Relaxed point defects in NbSbO5 (Cc)

Each is one defect in a periodic cell, named by the atoms that it adds and removes. Nearby atoms may have rearranged, and its site needn't be the most stable one. Unless it was free, the lattice is the bulk crystal's, which may come from another functional.

One O vacancy (Nb12O59Sb12), relaxed in PBEsol:
83
Lattice="5.1394 -7.2335 5.3512 5.1394 7.2335 5.3512 7.6034 0 21.2721" pbc="T T T"
O 1.832 0.362 3.32
Sb 3.654 1.182 3.826
O 2.666 -2.038 4.625
O 3.79 0.391 5.576
Sb 2.973 -1.171 6.424
O 4.795 -1.934 6.645
O 4.802 2.883 6.644
O 5.934 -4.571 7.808
O 5.988 0.267 7.815
O 5.973 5.093 7.815
O 6.967 2.773 8.62
O 6.929 -2.062 8.666
Sb 8.749 -1.227 9.187
Nb 5.853 -3.615 9.346
Nb 5.88 1.238 9.371
O 7.816 -4.458 9.98
O 7.829 0.385 10.043
O 5.302 -0.334 10.434
O 8.958 2.801 10.839
O 8.905 -2.051 10.924
O 6.193 2.075 11.232
O 6.261 -2.844 11.291
Sb 8.102 -3.602 11.806
Sb 8.17 1.311 11.904
Nb 5.226 -1.266 11.989
O 10.054 0.395 11.975
O 7.159 -5.225 12.618
O 7.063 -0.531 12.645
O 7.199 4.375 12.612
O 8.256 -2.865 13.577
O 8.208 6.803 13.554
Sb 7.416 -1.315 14.436
Sb 7.349 3.718 14.493
O 9.285 -5.351 14.627
O 9.233 -0.477 14.595
O 9.236 4.239 14.569
Nb 10.966 -1.145 14.684
O 6.496 0.347 15.243
O 10.396 -2.657 15.802
O 10.438 2.07 15.775
O 7.655 2.682 16.063
O 7.576 -2.037 16.21
O 11.417 -0.389 16.65
Sb 6.768 1.196 17.062
O 8.583 -4.341 17.316
Nb 10.302 -3.679 17.306
O 8.602 0.456 17.283
Nb 10.315 1.147 17.349
O 8.608 5.295 17.289
O 9.742 -6.951 18.433
O 9.764 2.685 18.416
O 9.813 -2.142 18.487
O 10.838 -4.504 19.25
O 10.748 0.37 19.299
O 10.717 5.139 19.337
Sb 12.586 1.16 19.794
O 7.911 -0.482 19.928
Nb 9.626 -1.145 19.995
Nb 9.629 3.625 19.983
O 11.636 2.767 20.633
O 11.615 -1.99 20.652
O 9.105 -2.693 21.093
O 9.105 2.094 21.071
O 12.748 0.38 21.55
O 10.129 -0.388 21.937
O 10.066 4.428 21.951
Sb 11.95 -1.139 22.483
Sb 11.896 3.654 22.451
Nb 9.028 1.128 22.625
O 10.977 -2.768 23.241
O 10.974 2.035 23.284
O 12.08 -5.178 24.118
O 12.075 -0.37 24.233
O 12.025 4.456 24.201
Sb 11.255 -3.643 25.042
O 13.082 -2.875 25.256
Nb 14.793 1.212 25.333
O 13.091 1.936 25.314
O 14.249 -0.299 26.436
O 15.255 2.052 27.257
Nb 14.116 -1.263 27.987
Nb 14.117 3.558 27.977
O 16.087 -0.385 28.619
